Relaxed structures: P4/nmm SrHCl(001) on Fm-3m SrS(100)

5 cells of SrHCl(001) on 5 of SrS(100), with [1-20] along [01-3]; the film is strained by +4.3% and +4.3% in the plane and −4.3% along its normal. The learned potential PET-MAD placed the film on the substrate, for up to three pairs of terminations. DFT then relaxed up to 6 Å on each side of the interface, with the rest of the substrate held and the rest of the film rigid, and the same atoms of each slab alone.

The interface (30 Cl, 30 H, 30 S and 60 Sr atoms), relaxed in r2SCAN+rVV10:
150
Lattice="4.2603 8.5205 0 -8.5205 4.2603 0 0 0 50.4" pbc="T T F"
S -8.517 4.264 7.127
S -4.257 4.264 7.127
S 0.004 4.264 7.127
S -4.257 8.524 7.127
S 0.004 8.524 7.127
Sr -2.126 2.133 7.173
Sr -6.387 6.393 7.173
Sr -2.126 6.393 7.173
Sr 2.134 6.393 7.173
Sr -2.126 10.653 7.173
S -2.127 2.134 10.13
Sr -8.516 4.264 10.115
Sr -4.255 4.264 10.115
Sr 0.005 4.264 10.115
S -6.387 6.395 10.13
S -2.127 6.395 10.13
S 2.133 6.395 10.13
Sr -4.255 8.524 10.115
Sr 0.005 8.524 10.115
S -2.127 10.655 10.13
S 0 0 13.137
Sr -2.13 2.13 13.137
S -4.26 4.26 13.137
S 0 4.26 13.137
Sr -6.39 6.39 13.137
Sr -2.13 6.39 13.137
Sr 2.13 6.39 13.137
S -4.26 8.521 13.137
S 0 8.521 13.137
Sr -2.13 10.651 13.137
Sr 0 0 16.149
S -2.13 2.13 16.149
Sr -4.26 4.26 16.149
Sr 0 4.26 16.149
S -6.39 6.39 16.149
S -2.13 6.39 16.149
S 2.13 6.39 16.149
Sr -4.26 8.521 16.149
Sr 0 8.521 16.149
S -2.13 10.651 16.149
S 0.002 0.009 19.145
Sr -2.131 2.109 19.165
S -4.254 4.267 19.151
S -0.019 4.261 19.162
Sr -6.404 6.397 19.169
Sr -2.123 6.406 19.174
Sr 2.134 6.394 19.16
S -4.261 8.503 19.16
S -0.012 8.525 19.165
Sr -2.151 10.648 19.162
Sr -4.253 4.253 22.044
Sr -8.516 4.261 22.148
Sr -0.026 4.272 22.11
S 2.143 6.383 22.098
S -2.165 10.678 22.138
S -2.152 2.095 22.18
S -6.41 6.402 22.186
Sr -4.281 8.497 22.151
Sr -0.017 8.545 22.152
S -2.108 6.401 22.253
Cl -7.92 4.582 25.234
Cl -4.41 7.474 25.234
Cl -1.797 3.921 25.329
Cl -0.802 9.7 25.276
Cl 1.488 6.389 25.509
Sr 1.144 3.446 26.345
Sr -1.433 6.836 26.252
Sr 1.995 9.393 26.31
Sr -4.003 10.254 26.345
Sr -4.828 4.25 26.372
H -0.548 2.136 27.632
H -3.547 2.591 27.644
H -3.17 5.584 27.611
H -6.11 5.966 27.594
H -2.694 8.553 27.63
H -2.258 11.51 27.617
H -0.173 5.113 27.68
H 3.279 7.701 27.67
H 0.268 8.127 27.68
H -5.677 8.948 27.678
Sr 1.536 6.418 28.926
Sr -1.843 3.863 28.954
Sr -7.824 4.702 28.983
Sr -4.395 7.277 28.973
Sr -0.986 9.793 28.964
Cl 1.131 3.427 29.947
Cl -4.833 4.279 29.947
Cl -1.425 6.835 29.947
Cl 1.983 9.392 29.947
Cl -3.981 10.244 29.947
Cl -1.85 3.852 31.97
Cl -7.815 4.704 31.97
Cl 1.558 6.408 31.97
Cl -4.406 7.26 31.97
Cl -0.998 9.816 31.97
Sr 1.129 3.426 32.951
Sr -4.835 4.278 32.951
Sr -1.427 6.834 32.951
Sr 1.982 9.39 32.951
Sr -3.983 10.242 32.951
H -0.575 2.147 34.28
H -3.559 2.575 34.281
H -0.15 5.131 34.281
H -3.131 5.556 34.28
H -6.115 5.983 34.281
H 3.258 7.687 34.281
H 0.277 8.112 34.28
H -2.707 8.539 34.281
H -5.687 8.964 34.28
H -2.279 11.52 34.28
Sr -1.853 3.853 35.61
Sr -7.817 4.705 35.61
Sr 1.555 6.409 35.61
Sr -4.409 7.261 35.61
Sr -1.001 9.817 35.61
Cl 1.131 3.427 36.591
Cl -4.833 4.279 36.591
Cl -1.425 6.835 36.591
Cl 1.983 9.392 36.591
Cl -3.981 10.244 36.591
Cl -1.85 3.852 38.614
Cl -7.815 4.704 38.614
Cl 1.558 6.408 38.614
Cl -4.406 7.26 38.614
Cl -0.998 9.816 38.614
Sr 1.118 3.426 39.608
Sr -4.846 4.278 39.608
Sr -1.438 6.834 39.608
Sr 1.97 9.39 39.608
Sr -3.994 10.242 39.608
H -0.584 2.148 40.922
H -3.565 2.574 40.921
H -0.156 5.13 40.921
H -3.14 5.556 40.922
H -6.121 5.982 40.921
H 3.252 7.686 40.921
H 0.268 8.112 40.922
H -2.713 8.538 40.921
H -5.696 8.964 40.922
H -2.288 11.521 40.922
Sr -1.859 3.851 42.238
Sr -7.823 4.703 42.238
Sr 1.549 6.407 42.238
Sr -4.415 7.259 42.238
Sr -1.007 9.815 42.238
Cl 1.124 3.428 43.281
Cl -4.84 4.28 43.281
Cl -1.432 6.836 43.281
Cl 1.976 9.392 43.281
Cl -3.988 10.244 43.281

The strained slab of P4/nmm SrHCl(001) alone (30 Cl, 30 H and 30 Sr atoms), relaxed in r2SCAN+rVV10:
90
Lattice="4.2603 8.5205 0 -8.5205 4.2603 0 0 0 32" pbc="T T F"
Cl -1.859 3.858 7.004
Cl -7.823 4.71 7.004
Cl 1.55 6.417 7.001
Cl -4.426 7.264 7.004
Cl -0.997 9.821 7.007
Sr 1.129 3.429 8.04
Sr -4.838 4.283 8.047
Sr -1.425 6.836 8.044
Sr 1.976 9.397 8.046
Sr -3.991 10.251 8.044
H -0.583 2.15 9.361
H -3.564 2.579 9.363
H -0.155 5.135 9.361
H -3.138 5.558 9.361
H -6.118 5.983 9.363
H 3.252 7.689 9.361
H 0.268 8.112 9.362
H -2.711 8.538 9.359
H -5.696 8.967 9.359
H -2.286 11.523 9.359
Sr -1.857 3.855 10.671
Sr -7.821 4.707 10.669
Sr 1.55 6.409 10.671
Sr -4.412 7.261 10.668
Sr -1.005 9.818 10.671
Cl 1.125 3.424 11.664
Cl -4.839 4.276 11.664
Cl -1.431 6.832 11.664
Cl 1.977 9.389 11.664
Cl -3.987 10.241 11.664
Cl -1.856 3.849 13.687
Cl -7.82 4.701 13.687
Cl 1.552 6.405 13.687
Cl -4.412 7.257 13.687
Cl -1.004 9.813 13.687
Sr 1.124 3.423 14.668
Sr -4.841 4.275 14.668
Sr -1.432 6.831 14.668
Sr 1.976 9.387 14.668
Sr -3.989 10.239 14.668
H -0.58 2.144 15.997
H -3.564 2.572 15.999
H -0.156 5.128 15.999
H -3.137 5.553 15.997
H -6.121 5.98 15.999
H 3.252 7.684 15.999
H 0.272 8.109 15.997
H -2.712 8.536 15.999
H -5.693 8.961 15.997
H -2.284 11.517 15.997
Sr -1.859 3.85 17.328
Sr -7.823 4.702 17.328
Sr 1.55 6.406 17.328
Sr -4.415 7.258 17.328
Sr -1.007 9.814 17.328
Cl 1.125 3.424 18.309
Cl -4.839 4.276 18.309
Cl -1.431 6.832 18.309
Cl 1.977 9.389 18.309
Cl -3.987 10.241 18.309
Cl -1.856 3.849 20.331
Cl -7.82 4.701 20.331
Cl 1.552 6.405 20.331
Cl -4.412 7.257 20.331
Cl -1.004 9.813 20.331
Sr 1.113 3.423 21.326
Sr -4.852 4.275 21.326
Sr -1.444 6.831 21.326
Sr 1.965 9.387 21.326
Sr -4 10.239 21.326
H -0.59 2.145 22.639
H -3.57 2.571 22.639
H -0.162 5.127 22.639
H -3.146 5.553 22.639
H -6.127 5.979 22.639
H 3.246 7.683 22.639
H 0.262 8.109 22.639
H -2.718 8.535 22.639
H -5.702 8.961 22.639
H -2.294 11.518 22.639
Sr -1.865 3.848 23.955
Sr -7.829 4.7 23.955
Sr 1.543 6.404 23.955
Sr -4.421 7.256 23.955
Sr -1.013 9.812 23.955
Cl 1.119 3.425 24.999
Cl -4.846 4.277 24.999
Cl -1.438 6.833 24.999
Cl 1.971 9.389 24.999
Cl -3.994 10.241 24.999
